Relaxed structures: Mg0.25Zn0.75O/ZnO on Cd0.25Zn0.75O(0001)

Each layer is strained to the substrate's lattice, and an alloy is one quasirandom cell.

Bulk Mg0.25Zn0.75O, strained in its (0001) plane (4 Mg, 16 O and 12 Zn atoms), relaxed in r2SCAN+rVV10:
32
Lattice="6.64 0 0 -3.32 5.7504 0 0 0 10.0246" pbc="T T T"
O 1.661 0.962 0.68
O 4.977 0.958 0.685
O 0.003 3.831 0.709
O 3.317 3.827 0.689
Mg 0 1.909 1.169
Zn 3.318 1.904 1.216
Zn -1.662 4.802 1.191
Zn 1.661 4.801 1.209
O -0.001 1.93 3.147
O 3.316 1.912 3.22
O -1.657 4.794 3.187
O 1.654 4.792 3.213
Zn 1.626 0.955 3.708
Zn 5.008 0.966 3.708
Mg -0.008 3.829 3.692
Zn 3.328 3.847 3.703
O 1.657 0.96 5.705
O 4.982 0.957 5.704
O 0.01 3.834 5.673
O 3.317 3.831 5.699
Zn -0.008 1.922 6.225
Mg 3.326 1.92 6.181
Zn -1.661 4.781 6.203
Mg 1.668 4.795 6.194
O -0.001 1.919 8.236
O 3.321 1.917 8.165
O -1.658 4.786 8.205
O 1.662 4.789 8.176
Zn 4.962 0.949 8.716
Zn 1.678 0.955 8.71
Zn 0.008 3.848 8.731
Zn 3.316 3.826 8.719

A superlattice of the two layers (6 Mg, 48 O and 42 Zn atoms), relaxed in r2SCAN:
96
Lattice="6.64 0 0 -3.32 5.7504 0 0 0 30.1771" pbc="T T T"
O 1.657 0.961 0.673
O 4.981 0.958 0.678
O 0 3.821 0.698
O 3.317 3.829 0.684
Mg -0.001 1.904 1.173
Zn 3.318 1.905 1.21
Zn -1.659 4.799 1.19
Zn 1.656 4.797 1.205
O -0.003 1.93 3.142
O 3.316 1.913 3.211
O -1.655 4.793 3.182
O 1.646 4.789 3.206
Zn 1.628 0.956 3.707
Zn 5.005 0.964 3.707
Mg -0.012 3.826 3.693
Zn 3.325 3.849 3.699
O 1.662 0.967 5.7
O 4.981 0.958 5.699
O 0.014 3.839 5.664
O 3.315 3.834 5.692
Zn -0.006 1.926 6.223
Mg 3.33 1.925 6.177
Zn -1.658 4.784 6.194
Mg 1.669 4.798 6.191
O 0.001 1.924 8.227
O 3.323 1.921 8.152
O -1.655 4.79 8.193
O 1.661 4.792 8.166
Zn 1.679 0.959 8.705
Zn 4.964 0.953 8.709
Zn 3.318 3.83 8.708
Zn 0.009 3.851 8.732
O 1.658 0.961 10.698
O 4.983 0.961 10.699
O 0.002 3.824 10.731
O 3.319 3.83 10.7
Mg 0.001 1.904 11.203
Zn 3.319 1.906 11.227
Zn -1.66 4.8 11.219
Zn 1.662 4.801 11.224
O -0.001 1.932 13.179
O 3.319 1.916 13.221
O -1.654 4.792 13.217
O 1.653 4.792 13.22
Zn 1.64 0.961 13.732
Zn 4.997 0.962 13.732
Mg 0 3.835 13.722
Zn 3.321 3.843 13.73
O 1.656 0.959 15.729
O 4.984 0.96 15.73
O -0.001 3.833 15.7
O 3.32 3.835 15.73
Zn 3.32 1.917 16.245
Zn -1.655 4.789 16.249
Zn 1.655 4.789 16.248
Zn 0 1.925 16.256
O 3.32 1.916 18.245
O -1.659 4.792 18.247
O 1.659 4.791 18.246
O 0 1.918 18.252
Zn 1.661 0.958 18.771
Zn 4.979 0.958 18.77
Zn 0 3.834 18.773
Zn 3.32 3.833 18.769
O 1.66 0.958 20.771
O 4.979 0.957 20.77
O 0 3.833 20.773
O 3.32 3.832 20.77
Zn 0 1.916 21.296
Zn 3.32 1.916 21.298
Zn -1.66 4.791 21.297
Zn 1.66 4.791 21.297
O -0.001 1.916 23.297
O 3.319 1.915 23.299
O -1.66 4.791 23.298
O 1.659 4.791 23.298
Zn 1.658 0.958 23.826
Zn 4.981 0.958 23.825
Zn -0.001 3.832 23.825
Zn 3.32 3.833 23.821
O 1.657 0.958 25.826
O 4.982 0.958 25.825
O -0.001 3.83 25.825
O 3.32 3.833 25.819
Zn 3.32 1.917 26.34
Zn -1.661 4.79 26.345
Zn 1.66 4.79 26.344
Zn -0.001 1.916 26.358
O 3.32 1.918 28.334
O -1.661 4.787 28.342
O 1.659 4.788 28.34
O -0.002 1.916 28.364
Zn 1.67 0.953 28.861
Zn 4.968 0.951 28.863
Zn 0 3.841 28.872
Zn 3.318 3.83 28.867

A superlattice of the two layers (7 Mg, 48 O and 41 Zn atoms), relaxed in r2SCAN:
96
Lattice="6.64 0 0 -3.32 5.7504 0 0 0 30.1771" pbc="T T T"
O -0.002 1.925 0.673
O 3.317 1.915 0.703
O -1.654 4.789 0.675
O 1.646 4.786 0.698
Zn 1.64 0.95 1.204
Zn 4.995 0.956 1.202
Mg -0.011 3.828 1.191
Zn 3.325 3.848 1.196
O 1.665 0.963 3.197
O 4.981 0.955 3.196
O 0.015 3.837 3.163
O 3.316 3.833 3.19
Zn -0.005 1.922 3.72
Mg 3.332 1.923 3.674
Zn -1.658 4.781 3.697
Mg 1.671 4.795 3.692
O 3.324 1.919 5.65
O -0.001 1.919 5.726
O -1.657 4.786 5.696
O 1.662 4.789 5.666
Zn 4.962 0.95 6.212
Zn 1.681 0.957 6.2
Zn 0.01 3.848 6.229
Zn 3.316 3.826 6.214
O 1.66 0.962 8.193
O 4.98 0.958 8.203
O 0.004 3.824 8.227
O 3.316 3.827 8.205
Mg 0.001 1.903 8.691
Zn 3.318 1.904 8.737
Zn -1.66 4.8 8.706
Zn 1.66 4.799 8.734
O -0.003 1.93 10.662
O 3.316 1.915 10.735
O -1.656 4.792 10.7
O 1.647 4.789 10.733
Zn 1.628 0.955 11.225
Zn 5.004 0.964 11.227
Mg -0.013 3.827 11.213
Zn 3.326 3.848 11.225
O 1.666 0.966 13.217
O 4.976 0.957 13.219
O 0.012 3.842 13.184
O 3.314 3.832 13.221
Zn -0.006 1.924 13.73
Mg 3.328 1.923 13.709
Zn -1.66 4.787 13.724
Mg 1.668 4.798 13.718
O -0.001 1.919 15.727
O 3.321 1.917 15.692
O -1.659 4.791 15.725
O 1.66 4.793 15.696
Zn 1.667 0.962 16.24
Zn 4.973 0.956 16.242
Zn 0.006 3.839 16.246
Zn 3.315 3.83 16.24
O 1.66 0.959 18.239
O 4.979 0.958 18.24
O 0.001 3.834 18.243
O 3.319 3.833 18.239
Zn 0 1.916 18.762
Zn 3.32 1.917 18.764
Zn -1.661 4.792 18.762
Zn 1.661 4.792 18.764
O -0.001 1.917 20.764
O 3.319 1.917 20.765
O -1.661 4.792 20.764
O 1.66 4.792 20.765
Zn 1.659 0.958 21.291
Zn 4.98 0.958 21.291
Zn -0.001 3.834 21.29
Zn 3.32 3.834 21.291
O 1.659 0.958 23.294
O 4.98 0.958 23.293
O 0 3.834 23.293
O 3.32 3.834 23.293
Zn -0.001 1.917 23.822
Zn 3.32 1.917 23.817
Zn -1.66 4.791 23.822
Zn 1.659 4.792 23.821
O -0.001 1.918 25.823
O 3.32 1.917 25.817
O -1.66 4.791 25.824
O 1.659 4.791 25.822
Zn 1.661 0.959 26.341
Zn 4.978 0.958 26.345
Zn 3.319 3.832 26.346
Zn 0 3.834 26.354
O 1.663 0.96 28.337
O 4.975 0.957 28.343
O 3.316 3.83 28.345
O 0.001 3.836 28.357
Zn 0 1.908 28.862
Zn 3.318 1.915 28.875
Zn -1.668 4.798 28.86
Zn 1.665 4.796 28.872
